Orthorhombic Ti2Ir7 from first principles

Ti2Ir7 was derived from Ti2Co7 (C2/m; itself a constructed crystal) by replacing Co by Ir.

We optimised the atoms and lattice with plane-wave r2SCAN in our DFT code, keeping the symmetry. We then ran BEEF-vdW (VASP) on the result. For comparison we relaxed it with PBEsol (our DFT code) and the machine-learned potential SevenNet-l3i5.

Computing times, on virtual CPUs of a shared AMD EPYC server
Method | k-points | One run
r2SCAN (our DFT code) | 9×9×9 | 2 min on 1 CPU
r2SCAN (VASP) | 9×9×9 | not given
PBEsol (our DFT code) | 9×9×9 | 73 s on 1 CPU
BEEF-vdW (VASP) | 9×9×9 | not given
r2SCAN+rVV10 (our DFT code) | 9×9×9 | 2.1 min on 4 CPUs
SevenNet-l3i5 | n/a | under 1 s on 1 CPU
One run is the wall time to compute the 9-atom cell from scratch, at fixed geometry with those k-points, plus any analysis of its bands, orbitals and charges, which differs between methods.

A machine-learned potential finds that this structure, once disturbed, distorts and gains at least 224 meV per atom. BEEF-vdW is a GGA with nonlocal correlation for dispersion forces, fitted with surface chemistry in mind. The density of states is a broadened average over interpolated bands, and can be 20% or more from the value at the Fermi level itself.

The crystal is orthorhombic (Fmmm). Its primitive cell in extended XYZ format, in Å:
9
Lattice="2.3997 -4.5871 -0.0313 2.3997 4.5871 -0.0313 -2.3187 0 6.2375" pbc="T T T"
Ti 0.06 0 4.583
Ti 2.421 0 1.592
Ir 0 0 0
Ir 1.2 2.294 -0.016
Ir 1.2 -2.294 -0.016
Ir 0.03 1.338 2.269
Ir 2.451 -1.338 3.906
Ir 2.451 1.338 3.906
Ir 0.03 -1.338 2.269

At 0 K, PBEsol finds it unstable, with imaginary vibration at the zone centre (down to 92i cm⁻¹).

Property | r2SCAN | PBEsol | SevenNet-l3i5 | BEEF-vdW
Formation energy (eV/atom) | −0.267 | −0.209 | −0.313 | n/a
Volume per atom (Å³) | 15.18 | 14.98 | 15.52 | n/a
Density of states at E_F (states/eV per atom) | 0.95 | 1.05 | n/a | 1.05
Highest phonon at Γ (cm⁻¹) | n/a | 322 | 224 | n/a

It has no band gap in r2SCAN, and the states at the Fermi level are mainly Ir d. The hybrid HSE06 in our DFT code has no result, as its electronic state failed the program's own checks.